Relaxed structures: P42/mnm Ti2N(110) on Pmc21 AlGaN2(100) [wurtzite (11-20)]

4 cells of Ti2N(110) on 3 of AlGaN2(100), with [1-11] along [01-1]; the film is strained by +0.9% and −2.5% in the plane and +0.6% along its normal. The learned potential PET-MAD placed the film on the substrate, for up to three pairs of terminations. DFT then relaxed up to 6 Å on each side of the interface, with the rest of the substrate held and the rest of the film rigid, and the same atoms of each slab alone.

The interface (36 Al, 36 Ga, 104 N and 64 Ti atoms), relaxed in r2SCAN+rVV10:
240
Lattice="5.0877 5.4351 0 -10.1755 5.4351 0 0 0 44.8" pbc="T T F"
N -1.853 1.844 6.761
N -4.398 3.591 6.761
N 0.689 3.591 6.761
N -6.941 7.279 6.761
N -1.854 7.279 6.761
N -4.398 9.027 6.761
Al -0.094 1.993 6.972
Al -2.639 3.441 6.976
Al 2.449 3.441 6.976
Al -5.182 7.428 6.972
Al -0.094 7.428 6.972
Al -2.639 8.876 6.976
N 0.597 0.937 8.329
N -7.035 4.497 8.331
Ga -5.078 4.534 8.278
N -1.947 4.497 8.331
Ga 0.01 4.534 8.278
N 3.14 4.497 8.331
Ga -7.622 6.335 8.277
Ga -2.534 6.335 8.277
Ga 2.554 6.335 8.277
N -4.49 6.372 8.329
N 0.597 6.372 8.329
Ga -5.078 9.969 8.278
N -1.893 1.841 9.895
Al 0.003 1.819 9.919
N -4.438 3.593 9.895
Al -2.542 3.615 9.92
N 0.65 3.593 9.895
Al 2.546 3.615 9.92
N -6.981 7.277 9.895
Al -5.085 7.254 9.919
N -1.893 7.277 9.895
Al 0.003 7.254 9.919
N -4.438 9.028 9.895
Al -2.542 9.05 9.92
N 0.588 0.94 11.472
N -7.043 4.494 11.473
Ga -5.084 4.521 11.469
N -1.956 4.494 11.473
Ga 0.004 4.521 11.469
N 3.132 4.494 11.473
Ga -7.629 6.348 11.469
Ga -2.541 6.348 11.469
Ga 2.547 6.348 11.469
N -4.5 6.375 11.472
N 0.588 6.375 11.472
Ga -5.084 9.956 11.469
Al 0 1.816 13.038
N -1.889 1.854 13.038
N -4.433 3.581 13.038
Al -2.544 3.619 13.038
N 0.655 3.581 13.038
Al 2.544 3.619 13.038
N -6.977 7.289 13.038
Al -5.088 7.251 13.038
N -1.889 7.289 13.038
Al 0 7.251 13.038
N -4.433 9.017 13.038
Al -2.544 9.054 13.038
N 0.58 0.944 14.608
N -7.051 4.491 14.608
Ga -5.09 4.52 14.608
N -1.963 4.491 14.608
Ga -0.002 4.52 14.608
N 3.124 4.491 14.608
Ga -7.634 6.35 14.608
N -4.507 6.379 14.608
Ga -2.546 6.35 14.608
N 0.58 6.379 14.608
Ga 2.542 6.35 14.608
Ga -5.09 9.955 14.608
Al 0 1.816 16.179
N -1.889 1.854 16.179
N -4.433 3.581 16.179
Al -2.544 3.619 16.179
N 0.655 3.581 16.179
Al 2.544 3.619 16.179
N -6.977 7.289 16.179
Al -5.088 7.251 16.179
N -1.889 7.289 16.179
Al 0 7.251 16.179
N -4.433 9.017 16.179
Al -2.544 9.054 16.179
N 0.58 0.944 17.75
N -7.051 4.491 17.75
Ga -5.09 4.52 17.75
N -1.963 4.491 17.75
Ga -0.002 4.52 17.75
N 3.124 4.491 17.75
Ga -7.634 6.35 17.75
N -4.507 6.379 17.75
Ga -2.546 6.35 17.75
N 0.58 6.379 17.75
Ga 2.542 6.35 17.75
Ga -5.09 9.955 17.75
N -1.894 1.833 19.334
Al -0.001 1.807 19.344
N -4.422 3.559 19.282
Al -2.535 3.602 19.319
N 0.648 3.577 19.331
Al 2.543 3.635 19.348
Al -0.008 7.233 19.317
N -6.982 7.308 19.294
Al -5.094 7.268 19.308
N -1.901 7.281 19.335
N -4.456 9.038 19.34
Al -2.567 9.051 19.284
Ga -5.083 4.532 20.8
N -7.021 4.563 20.764
N -4.491 6.363 20.848
N 0.575 0.956 20.943
N -1.972 4.461 20.913
Ga -0.01 4.462 20.931
Ga -2.554 6.31 20.91
N 0.559 6.326 20.875
Ga 2.524 6.332 20.911
Ga -7.645 6.402 20.862
N 3.103 4.493 20.961
Ga -5.109 9.972 20.957
Al -2.481 9.075 22.241
N -4.478 3.514 22.319
Al -0.07 7.204 22.402
Al -5.004 7.275 22.403
N -1.922 7.322 22.442
N -6.902 7.392 22.35
N -4.328 9.008 22.433
N -1.94 1.789 22.512
N 0.595 3.545 22.545
Al -2.603 3.56 22.455
Al -0.017 1.741 22.586
Al 2.516 3.683 22.61
N -7.068 4.529 23.818
Ga -5.107 4.351 23.889
Ga -7.327 6.481 23.937
N 0.311 6.349 24.013
N -4.46 6.404 24.007
N 0.687 0.817 24.141
N -2.212 4.285 24.124
Ga -0.235 4.458 24.106
Ga 2.247 6.418 24.136
N 2.868 4.55 24.302
Ga -2.444 7.122 24.326
Ga -3.95 9.687 24.322
Ti 4.376 5.601 25.374
Ti -1.966 2.959 25.544
Ti -5.212 7.631 25.461
Ti -3.514 5.216 25.566
Ti 1.654 4.104 25.915
Ti -6.575 4.172 25.992
Ti -0.041 6.839 25.95
Ti -8.02 6.775 26.25
Ti -2.749 7.335 27.267
N -0.812 8.159 27.345
N 0.512 5.429 27.372
N -7.238 5.393 27.511
N 4.255 5.412 27.512
N -4.688 8.074 27.456
Ti -4.055 9.992 27.467
N -2.037 2.746 27.579
N 1.686 2.72 27.575
Ti -3.988 3.485 27.572
Ti -1.376 4.668 27.554
N -3.355 5.418 27.59
Ti 2.38 6.255 27.569
Ti -0.174 1.89 27.654
Ti -5.322 6.165 27.68
Ti -6.577 8.919 27.683
Ti -6.624 3.977 28.901
Ti 1.102 4.102 28.932
Ti -0.187 6.797 28.907
Ti -7.854 6.73 28.985
Ti -2.06 2.711 29.61
Ti -3.317 5.446 29.599
Ti 4.282 5.417 29.598
Ti -4.586 8.155 29.567
N -1.444 1.347 31.009
Ti 0.449 2.141 31.011
Ti -4.608 3.27 31.013
Ti 3.024 3.27 31.013
N -6.531 4.064 31.011
N -2.716 4.064 31.009
N 1.101 4.064 31.011
Ti -8.454 4.858 31.011
Ti -0.823 4.858 31.011
Ti -5.88 5.988 31.013
Ti 1.752 5.988 31.013
N -7.803 6.781 31.011
N -3.987 6.782 31.009
N -0.171 6.781 31.011
Ti -2.094 7.576 31.011
N -5.259 9.499 31.009
Ti -2.077 2.705 32.442
Ti -3.349 5.423 32.442
Ti 4.282 5.423 32.442
Ti -4.621 8.141 32.442
Ti -6.53 4.063 33.089
Ti 1.101 4.063 33.089
Ti -7.802 6.78 33.089
Ti -0.17 6.78 33.089
Ti -0.152 1.905 34.491
N -2.08 2.704 34.509
N 1.736 2.703 34.489
Ti -4.008 3.502 34.489
Ti -1.424 4.623 34.491
N -7.168 5.42 34.489
N -3.352 5.421 34.509
N 0.464 5.42 34.489
N 4.28 5.421 34.509
Ti -5.28 6.219 34.489
Ti 2.352 6.219 34.489
Ti -2.696 7.34 34.491
N -4.624 8.139 34.509
N -0.808 8.138 34.489
Ti -6.552 8.937 34.489
Ti -3.967 10.058 34.491
Ti -6.531 4.062 35.924
Ti 1.101 4.062 35.924
Ti -7.803 6.779 35.924
Ti -0.171 6.779 35.924
Ti -2.079 2.704 36.587
Ti -3.351 5.421 36.587
Ti 4.28 5.421 36.587
Ti -4.623 8.139 36.587
N -1.446 1.343 37.881
Ti 0.441 2.141 37.872
Ti -4.601 3.264 37.872
Ti 3.031 3.264 37.872
N -2.718 4.06 37.881
Ti -8.463 4.858 37.872
Ti -0.831 4.859 37.872
Ti -5.873 5.982 37.872
Ti 1.759 5.982 37.872
N -3.99 6.778 37.881
Ti -2.103 7.576 37.872
N -5.261 9.495 37.881
N -6.533 4.061 38.094
N 1.099 4.061 38.094
N -7.805 6.778 38.094
N -0.173 6.778 38.094

The strained slab of P42/mnm Ti2N(110) alone (32 N and 64 Ti atoms), relaxed in r2SCAN+rVV10:
96
Lattice="5.0877 5.4351 0 -10.1755 5.4351 0 0 0 25.6" pbc="T T F"
Ti -2.149 2.662 6.573
Ti -3.421 5.379 6.573
Ti 4.211 5.379 6.573
Ti -4.693 8.097 6.573
Ti -6.566 4.034 7.07
Ti 1.065 4.034 7.07
Ti -7.838 6.752 7.07
Ti -0.207 6.752 7.07
N 1.69 2.671 8.386
N -7.213 5.389 8.386
N 0.418 5.389 8.386
N -0.854 8.106 8.386
Ti -0.196 1.875 8.466
N -2.124 2.672 8.541
Ti -4.057 3.467 8.482
Ti -1.468 4.593 8.466
N -3.396 5.389 8.541
N 4.235 5.39 8.541
Ti -5.329 6.185 8.482
Ti 2.302 6.185 8.482
Ti -2.739 7.31 8.466
N -4.668 8.107 8.541
Ti -6.601 8.902 8.482
Ti -4.011 10.028 8.466
Ti -6.58 4.029 9.885
Ti 1.052 4.029 9.885
Ti -7.852 6.747 9.885
Ti -0.22 6.747 9.885
Ti -2.12 2.674 10.555
Ti -3.392 5.392 10.555
Ti 4.24 5.392 10.555
Ti -4.663 8.109 10.555
N -1.487 1.314 11.967
Ti 0.406 2.108 11.969
Ti -4.652 3.237 11.971
Ti 2.98 3.237 11.971
N -6.574 4.031 11.969
N -2.759 4.032 11.967
N 1.057 4.031 11.969
Ti -8.498 4.825 11.969
Ti -0.866 4.825 11.969
Ti -5.924 5.955 11.971
Ti 1.708 5.955 11.971
N -7.846 6.749 11.969
N -4.031 6.749 11.967
N -0.214 6.749 11.969
Ti -2.138 7.543 11.969
N -5.303 9.467 11.967
Ti -2.121 2.673 13.4
Ti -3.393 5.39 13.4
Ti 4.239 5.39 13.4
Ti -4.665 8.108 13.4
Ti -6.574 4.03 14.047
Ti 1.058 4.03 14.047
Ti -7.846 6.748 14.047
Ti -0.214 6.748 14.047
Ti -0.195 1.872 15.449
N 1.692 2.67 15.447
Ti -4.052 3.469 15.447
Ti -1.467 4.59 15.449
N -7.211 5.388 15.447
N 0.42 5.388 15.447
Ti -5.324 6.186 15.447
Ti 2.308 6.186 15.447
Ti -2.739 7.307 15.449
N -0.852 8.105 15.447
Ti -6.596 8.904 15.447
Ti -4.011 10.025 15.449
N -2.123 2.671 15.467
N -3.395 5.389 15.467
N 4.236 5.389 15.467
N -4.667 8.106 15.467
Ti -6.574 4.029 16.882
Ti 1.057 4.029 16.882
Ti -7.846 6.747 16.882
Ti -0.215 6.747 16.882
Ti -2.123 2.671 17.545
Ti -3.395 5.388 17.545
Ti 4.237 5.388 17.545
Ti -4.667 8.106 17.545
N -1.489 1.31 18.839
Ti 0.397 2.108 18.83
Ti -4.645 3.231 18.83
Ti 2.987 3.231 18.83
N -2.761 4.027 18.839
Ti -8.507 4.826 18.83
Ti -0.875 4.826 18.83
Ti -5.917 5.949 18.83
Ti 1.715 5.949 18.83
N -4.033 6.745 18.839
Ti -2.147 7.543 18.83
N -5.305 9.462 18.839
N -6.576 4.028 19.052
N 1.055 4.028 19.052
N -7.848 6.745 19.052
N -0.217 6.745 19.052

The interface (36 Al, 36 Ga, 104 N and 64 Ti atoms), relaxed in r2SCAN+rVV10:
240
Lattice="5.0877 5.4351 0 -10.1755 5.4351 0 0 0 46.08" pbc="T T F"
N -1.853 1.844 7.122
N -4.398 3.591 7.122
N 0.689 3.591 7.122
N -6.941 7.279 7.122
N -1.854 7.279 7.122
N -4.398 9.027 7.122
Al -0.094 1.993 7.334
Al -2.639 3.441 7.337
Al 2.449 3.441 7.337
Al -5.182 7.428 7.334
Al -0.094 7.428 7.334
Al -2.639 8.876 7.337
Ga -5.078 4.534 8.639
Ga 0.01 4.534 8.639
Ga -7.622 6.335 8.638
Ga -2.534 6.335 8.638
Ga 2.554 6.335 8.638
Ga -5.078 9.969 8.639
N 0.597 0.937 8.69
N -7.035 4.497 8.692
N -1.947 4.497 8.692
N 3.14 4.497 8.692
N -4.49 6.372 8.69
N 0.597 6.372 8.69
N -1.893 1.841 10.256
Al 0.003 1.819 10.28
N -4.438 3.593 10.256
Al -2.542 3.615 10.281
N 0.65 3.593 10.256
Al 2.546 3.615 10.281
N -6.981 7.277 10.256
Al -5.085 7.254 10.28
N -1.893 7.277 10.256
Al 0.003 7.254 10.28
N -4.438 9.028 10.256
Al -2.542 9.05 10.281
N 0.588 0.94 11.834
N -7.043 4.494 11.834
Ga -5.084 4.521 11.83
N -1.956 4.494 11.834
Ga 0.004 4.521 11.83
N 3.132 4.494 11.834
Ga -7.629 6.348 11.83
Ga -2.541 6.348 11.83
Ga 2.547 6.348 11.83
N -4.5 6.375 11.834
N 0.588 6.375 11.834
Ga -5.084 9.956 11.83
Al 0 1.816 13.399
N -1.889 1.854 13.399
N -4.433 3.581 13.399
Al -2.544 3.619 13.399
N 0.655 3.581 13.399
Al 2.544 3.619 13.399
N -6.977 7.289 13.399
Al -5.088 7.251 13.399
N -1.889 7.289 13.399
Al 0 7.251 13.399
N -4.433 9.017 13.399
Al -2.544 9.054 13.399
N 0.58 0.944 14.97
N -7.051 4.491 14.97
Ga -5.09 4.52 14.97
N -1.963 4.491 14.97
Ga -0.002 4.52 14.97
N 3.124 4.491 14.97
Ga -7.634 6.35 14.97
N -4.507 6.379 14.97
Ga -2.546 6.35 14.97
N 0.58 6.379 14.97
Ga 2.542 6.35 14.97
Ga -5.09 9.955 14.97
Al 0 1.816 16.54
N -1.889 1.854 16.54
N -4.433 3.581 16.54
Al -2.544 3.619 16.54
N 0.655 3.581 16.54
Al 2.544 3.619 16.54
N -6.977 7.289 16.54
Al -5.088 7.251 16.54
N -1.889 7.289 16.54
Al 0 7.251 16.54
N -4.433 9.017 16.54
Al -2.544 9.054 16.54
N 0.58 0.944 18.111
N -7.051 4.491 18.111
Ga -5.09 4.52 18.111
N -1.963 4.491 18.111
Ga -0.002 4.52 18.111
N 3.124 4.491 18.111
Ga -7.634 6.35 18.111
N -4.507 6.379 18.111
Ga -2.546 6.35 18.111
N 0.58 6.379 18.111
Ga 2.542 6.35 18.111
Ga -5.09 9.955 18.111
Al -0.014 7.254 19.639
Al -2.561 9.06 19.649
N -1.879 1.842 19.69
Al 0.013 1.801 19.712
N -4.427 3.58 19.677
Al -2.54 3.61 19.679
N 0.651 3.568 19.686
Al 2.544 3.623 19.701
N -6.989 7.295 19.691
Al -5.095 7.26 19.676
N -1.901 7.288 19.685
N -4.453 9.032 19.7
N -7.015 4.573 21.12
N 0.588 6.301 21.126
Ga -5.086 4.55 21.235
Ga 2.531 6.323 21.233
N -4.467 6.385 21.228
N 0.569 0.948 21.337
N -1.982 4.468 21.275
Ga -0.018 4.455 21.275
N 3.111 4.486 21.304
Ga -2.529 6.335 21.282
Ga -7.625 6.401 21.31
Ga -5.1 9.969 21.3
Al -0.029 7.193 22.599
Al -2.422 9.104 22.631
N -4.544 3.531 22.798
N 0.611 3.466 22.841
Al -2.683 3.587 22.791
Al -4.931 7.334 22.759
N -6.841 7.404 22.793
N -1.861 7.356 22.784
N -4.287 9.085 22.819
Al -0.098 1.734 22.95
N -2.027 1.808 22.877
Al 2.513 3.624 22.909
N -7.075 4.793 24.105
N 0.226 6.094 24.093
N -2.196 4.317 24.428
Ga -0.158 4.263 24.42
Ga 2.078 6.288 24.378
N -4.547 6.499 24.414
N 2.925 4.47 24.548
Ga -3.848 10.091 24.501
Ga -5.394 3.953 24.614
Ga -6.766 6.637 24.559
N 0.32 1.037 24.686
Ga -1.417 6.989 24.776
Ti -3.403 5.391 25.626
Ti -2.081 2.839 25.73
Ti 4.171 5.311 25.66
Ti -4.686 7.914 25.767
Ti 0.408 2.122 26.824
Ti -7.241 8.514 27.044
N -1.427 1.284 27.13
Ti -4.745 3.179 27.133
N -6.647 3.973 27.229
N -2.796 4.007 27.151
N 1.108 3.998 27.154
Ti 1.692 5.936 27.217
N -7.952 6.607 27.152
N -4.066 6.656 27.171
N -0.194 6.675 27.203
Ti -2.124 7.476 27.245
N -5.419 9.379 27.165
Ti -8.534 4.696 27.297
Ti -0.814 4.793 27.299
Ti -6.032 5.848 27.28
Ti -2.121 2.616 28.562
Ti -3.439 5.31 28.579
Ti 4.222 5.349 28.554
Ti -4.733 8.021 28.587
Ti 1.058 3.96 29.244
Ti -6.589 3.945 29.294
Ti -7.913 6.668 29.251
Ti -0.21 6.709 29.276
Ti -1.492 4.521 30.633
Ti -5.349 6.118 30.649
Ti 2.296 6.121 30.632
Ti -4.049 9.953 30.638
Ti -0.221 1.793 30.703
N -2.14 2.605 30.658
N 1.658 2.6 30.674
Ti -4.062 3.405 30.676
N -7.245 5.325 30.677
N -3.418 5.321 30.659
N 0.407 5.316 30.67
N 4.211 5.318 30.655
Ti -2.772 7.233 30.661
N -4.701 8.036 30.666
N -0.871 8.035 30.704
Ti -6.632 8.847 30.676
Ti -6.599 3.961 32.097
Ti 1.032 3.961 32.097
Ti -7.871 6.678 32.097
Ti -0.24 6.679 32.097
Ti -2.149 2.601 32.745
Ti -3.421 5.318 32.745
Ti 4.211 5.318 32.745
Ti -4.693 8.036 32.745
N -1.513 1.241 34.151
Ti 0.379 2.041 34.155
Ti -4.678 3.16 34.159
Ti 2.953 3.16 34.159
N -6.601 3.959 34.163
N -2.785 3.958 34.151
N 1.03 3.959 34.163
Ti -8.524 4.758 34.155
Ti -0.893 4.758 34.155
Ti -5.95 5.878 34.159
Ti 1.682 5.878 34.159
N -7.873 6.677 34.163
N -4.057 6.676 34.151
N -0.241 6.677 34.163
Ti -2.165 7.476 34.155
N -5.329 9.393 34.151
Ti -2.148 2.599 35.57
Ti -3.42 5.317 35.57
Ti 4.212 5.317 35.57
Ti -4.692 8.034 35.57
Ti -6.605 3.956 36.234
Ti 1.026 3.956 36.234
Ti -7.877 6.674 36.234
Ti -0.246 6.674 36.234
Ti -0.25 1.788 37.61
Ti -4.053 3.405 37.605
Ti -1.522 4.505 37.61
Ti -5.325 6.123 37.605
Ti 2.307 6.123 37.605
Ti -2.794 7.223 37.61
Ti -6.596 8.841 37.605
Ti -4.066 9.941 37.61
N -2.155 2.595 37.704
N 1.665 2.598 37.676
N -7.239 5.316 37.676
N -3.427 5.313 37.704
N 0.393 5.316 37.676
N 4.205 5.313 37.704
N -4.699 8.03 37.704
N -0.879 8.033 37.676
Ti -6.612 3.952 38.981
Ti 1.02 3.952 38.981
Ti -7.884 6.67 38.981
Ti -0.252 6.67 38.981

The strained slab of P42/mnm Ti2N(110) alone (32 N and 64 Ti atoms), relaxed in r2SCAN+rVV10:
96
Lattice="5.0877 5.4351 0 -10.1755 5.4351 0 0 0 26.88" pbc="T T F"
Ti -2.135 2.564 6.908
Ti -3.407 5.282 6.908
Ti 4.225 5.282 6.908
Ti -4.679 7.999 6.908
N -6.586 3.924 8.132
N 1.046 3.924 8.132
N -7.858 6.641 8.132
N -0.226 6.641 8.132
N -1.498 1.206 8.211
Ti 0.423 2.023 8.195
Ti -4.692 3.107 8.198
N -2.77 3.924 8.211
Ti -8.48 4.741 8.195
Ti -0.849 4.741 8.195
Ti -5.964 5.824 8.198
Ti 1.668 5.824 8.198
N -4.042 6.641 8.211
Ti -2.121 7.458 8.195
Ti -7.235 8.542 8.198
N -5.314 9.359 8.211
Ti -2.134 2.565 9.625
Ti -3.405 5.283 9.625
Ti 4.226 5.283 9.625
Ti -4.677 8 9.625
Ti -6.588 3.923 10.279
Ti 1.044 3.923 10.279
Ti -7.86 6.641 10.279
Ti -0.228 6.641 10.279
Ti -0.208 1.766 11.693
N -2.135 2.564 11.695
N 1.681 2.565 11.693
Ti -4.062 3.363 11.69
Ti -1.48 4.484 11.693
N -7.223 5.282 11.693
N -3.407 5.282 11.695
N 0.409 5.282 11.693
N 4.225 5.282 11.695
Ti -5.334 6.08 11.69
Ti 2.298 6.08 11.69
Ti -2.752 7.201 11.693
N -4.679 8 11.695
N -0.863 8 11.693
Ti -6.606 8.798 11.69
Ti -4.024 9.919 11.693
Ti -6.587 3.924 13.12
Ti 1.045 3.924 13.12
Ti -7.858 6.641 13.12
Ti -0.227 6.641 13.12
Ti -2.136 2.564 13.767
Ti -3.408 5.281 13.767
Ti 4.224 5.281 13.767
Ti -4.68 7.999 13.767
N -1.5 1.204 15.173
Ti 0.392 2.004 15.177
Ti -4.665 3.123 15.181
N -6.588 3.922 15.185
N -2.772 3.921 15.173
N 1.043 3.923 15.185
Ti -8.511 4.721 15.177
Ti -0.88 4.721 15.177
Ti -5.937 5.841 15.181
Ti 1.695 5.841 15.181
N -7.86 6.64 15.185
N -4.044 6.639 15.173
N -0.229 6.64 15.185
Ti -2.152 7.439 15.177
Ti -7.209 8.558 15.181
N -5.316 9.357 15.173
Ti -2.135 2.562 16.592
Ti -3.407 5.28 16.592
Ti 4.225 5.28 16.592
Ti -4.679 7.997 16.592
Ti -6.592 3.919 17.257
Ti 1.039 3.919 17.257
Ti -7.864 6.637 17.257
Ti -0.233 6.637 17.257
Ti -0.237 1.751 18.632
Ti -4.04 3.368 18.627
Ti -1.509 4.468 18.632
Ti -5.312 6.086 18.627
Ti 2.32 6.086 18.627
Ti -2.781 7.186 18.632
Ti -6.583 8.803 18.627
Ti -4.053 9.904 18.632
N -2.142 2.558 18.726
N 1.677 2.561 18.698
N -7.226 5.279 18.698
N -3.414 5.276 18.726
N 0.405 5.279 18.698
N 4.218 5.276 18.726
N -4.686 7.993 18.726
N -0.866 7.996 18.698
Ti -6.599 3.915 20.004
Ti 1.033 3.915 20.004
Ti -7.871 6.633 20.004
Ti -0.239 6.633 20.004

The interface (36 Al, 36 Ga, 104 N and 64 Ti atoms), relaxed in r2SCAN+rVV10:
240
Lattice="5.0877 5.4351 0 -10.1755 5.4351 0 0 0 44.8" pbc="T T F"
N 0.616 0.947 6.715
N -7.017 4.485 6.716
N -1.93 4.485 6.716
N 3.158 4.485 6.716
N -4.472 6.382 6.715
N 0.616 6.382 6.715
Ga -5.208 4.695 6.895
Ga -0.12 4.695 6.895
Ga -7.752 6.171 6.895
Ga -2.664 6.171 6.895
Ga 2.424 6.171 6.895
Ga -5.208 10.13 6.895
N -1.884 1.845 8.248
Al 0.004 1.836 8.223
N -4.431 3.588 8.249
Al -2.543 3.597 8.222
N 0.656 3.588 8.249
Al 2.545 3.597 8.222
N -6.972 7.28 8.248
Al -5.084 7.271 8.223
N -1.884 7.28 8.248
Al 0.004 7.271 8.223
N -4.432 9.024 8.249
Al -2.543 9.032 8.222
N 0.579 0.953 9.825
N -7.054 4.481 9.824
Ga -5.092 4.528 9.849
N -1.966 4.481 9.824
Ga -0.004 4.528 9.849
N 3.122 4.481 9.824
Ga -7.635 6.341 9.848
Ga -2.547 6.341 9.848
Ga 2.541 6.341 9.848
N -4.509 6.388 9.825
N 0.579 6.388 9.825
Ga -5.092 9.963 9.849
N -1.894 1.85 11.398
Al -0.002 1.818 11.4
N -4.438 3.585 11.399
Al -2.546 3.617 11.4
N 0.649 3.585 11.399
Al 2.541 3.617 11.4
N -6.981 7.285 11.398
Al -5.09 7.253 11.4
N -1.894 7.285 11.398
Al -0.002 7.253 11.4
N -4.438 9.02 11.399
Al -2.546 9.052 11.4
N 0.58 0.944 12.968
N -7.051 4.491 12.968
Ga -5.09 4.52 12.968
N -1.963 4.491 12.968
Ga -0.002 4.52 12.968
N 3.124 4.491 12.968
Ga -7.634 6.35 12.968
N -4.507 6.379 12.968
Ga -2.546 6.35 12.968
N 0.58 6.379 12.968
Ga 2.542 6.35 12.968
Ga -5.09 9.955 12.968
Al 0 1.816 14.538
N -1.889 1.854 14.538
N -4.433 3.581 14.538
Al -2.544 3.619 14.538
N 0.655 3.581 14.538
Al 2.544 3.619 14.538
N -6.977 7.289 14.538
Al -5.088 7.251 14.538
N -1.889 7.289 14.538
Al 0 7.251 14.538
N -4.433 9.017 14.538
Al -2.544 9.054 14.538
N 0.58 0.944 16.109
N -7.051 4.491 16.109
Ga -5.09 4.52 16.109
N -1.963 4.491 16.109
Ga -0.002 4.52 16.109
N 3.124 4.491 16.109
Ga -7.634 6.35 16.109
N -4.507 6.379 16.109
Ga -2.546 6.35 16.109
N 0.58 6.379 16.109
Ga 2.542 6.35 16.109
Ga -5.09 9.955 16.109
Al 0 1.816 17.68
N -1.889 1.854 17.68
N -4.433 3.581 17.68
Al -2.544 3.619 17.68
N 0.655 3.581 17.68
Al 2.544 3.619 17.68
N -6.977 7.289 17.68
Al -5.088 7.251 17.68
N -1.889 7.289 17.68
Al 0 7.251 17.68
N -4.433 9.017 17.68
Al -2.544 9.054 17.68
N -7.046 4.492 19.241
N -1.956 4.495 19.237
Ga 0.003 4.523 19.242
Ga -7.639 6.344 19.229
N -4.498 6.37 19.235
N 0.581 0.937 19.252
Ga -5.085 4.517 19.257
N 3.13 4.497 19.256
Ga -2.537 6.346 19.256
N 0.591 6.381 19.25
Ga 2.549 6.357 19.259
Ga -5.092 9.952 19.258
Al -0.006 1.82 20.819
N -1.883 1.872 20.833
Al -2.529 3.647 20.816
N 0.666 3.587 20.801
Al 2.549 3.614 20.822
Al -5.09 7.23 20.798
N -6.987 7.272 20.799
N -1.862 7.286 20.821
Al 0.028 7.265 20.819
N -4.446 8.995 20.832
Al -2.555 9.025 20.784
N -4.426 3.598 20.854
N -1.878 4.586 22.32
Ga -7.718 6.278 22.292
N -4.448 6.338 22.319
N 0.513 0.876 22.39
N -7.117 4.451 22.351
Ga -5.133 4.514 22.428
N 3.144 4.485 22.415
Ga 0.071 4.566 22.371
N 0.689 6.413 22.375
Ga 2.624 6.364 22.435
Ga -5.11 9.876 22.446
Ga -2.471 6.431 22.465
N 0.774 3.483 23.774
N -6.997 7.127 23.816
Al -2.481 3.86 23.907
Al -5.137 7.017 23.885
Al 0.365 7.377 23.945
Al -2.767 9.069 23.934
Al -0.038 1.785 23.977
N -1.943 1.998 24.015
Al 2.683 3.48 23.951
N -1.622 7.456 23.995
N -4.399 3.798 24.114
N -4.632 8.857 24.113
Ti -1.254 6.194 25.541
Ti -7.595 6.354 25.502
Ti -6.028 3.706 25.609
Ti 0.679 3.819 25.641
Ti 4.388 5.008 26.039
Ti -2.118 2.302 26.075
Ti -3.593 5.015 26.12
Ti -4.516 7.875 26.187
N -1.538 0.924 27.401
Ti 0.37 1.751 27.479
N -2.86 3.661 27.511
Ti 1.581 5.639 27.511
Ti -7.245 8.337 27.471
N -5.326 9.156 27.5
Ti -4.712 2.805 27.639
N -6.563 3.703 27.626
N 1.004 3.695 27.617
Ti -5.948 5.64 27.636
N -7.872 6.425 27.563
N -4.081 6.403 27.556
N -0.354 6.369 27.581
Ti -3.375 9.932 27.64
Ti -0.98 4.464 27.709
Ti -2.225 7.249 27.72
Ti 4.185 5.063 28.939
Ti -2.192 2.276 28.961
Ti -3.47 5.029 29.006
Ti -4.732 7.795 28.989
Ti 1.035 3.695 29.635
Ti -7.871 6.426 29.633
Ti -6.581 3.712 29.663
Ti -0.255 6.405 29.654
Ti -0.241 1.54 31.058
N -2.163 2.334 31.057
N 1.652 2.334 31.055
Ti -4.087 3.128 31.057
Ti -1.513 4.258 31.058
N -7.252 5.052 31.055
N -3.435 5.051 31.057
N 0.38 5.052 31.055
N 4.196 5.051 31.057
Ti -5.359 5.846 31.057
Ti 2.273 5.846 31.057
Ti -2.785 6.975 31.058
N -4.707 7.769 31.057
N -0.892 7.769 31.055
Ti -6.631 8.563 31.057
Ti -4.057 9.693 31.058
Ti -6.614 3.693 32.488
Ti 1.018 3.693 32.488
Ti -7.886 6.41 32.488
Ti -0.254 6.41 32.488
Ti -2.163 2.333 33.135
Ti -3.435 5.05 33.135
Ti 4.197 5.05 33.135
Ti -4.707 7.768 33.135
N -1.529 0.973 34.534
Ti 0.359 1.771 34.535
Ti -4.688 2.893 34.537
N -2.8 3.69 34.534
Ti -0.913 4.489 34.535
Ti -5.96 5.61 34.537
Ti 1.672 5.61 34.537
N -4.072 6.408 34.534
Ti -2.185 7.207 34.535
Ti -7.232 8.328 34.537
N -5.344 9.125 34.534
Ti -3.457 9.924 34.535
N -6.616 3.691 34.555
N 1.015 3.691 34.555
N -7.888 6.409 34.555
N -0.257 6.409 34.555
Ti -2.164 2.332 35.97
Ti -3.436 5.049 35.97
Ti 4.196 5.049 35.97
Ti -4.707 7.767 35.97
Ti -6.616 3.691 36.633
Ti 1.016 3.691 36.633
Ti -7.888 6.409 36.633
Ti -0.256 6.409 36.633
Ti -0.234 1.534 37.918
N 1.65 2.33 37.926
Ti -4.096 3.128 37.918
Ti -1.506 4.252 37.918
N -7.254 5.047 37.926
N 0.378 5.047 37.926
Ti -5.368 5.846 37.918
Ti 2.264 5.846 37.918
Ti -2.778 6.969 37.918
N -0.894 7.765 37.926
Ti -6.64 8.563 37.918
Ti -4.05 9.687 37.918
N -2.166 2.33 38.14
N -3.438 5.048 38.14
N 4.194 5.048 38.14
N -4.709 7.766 38.14
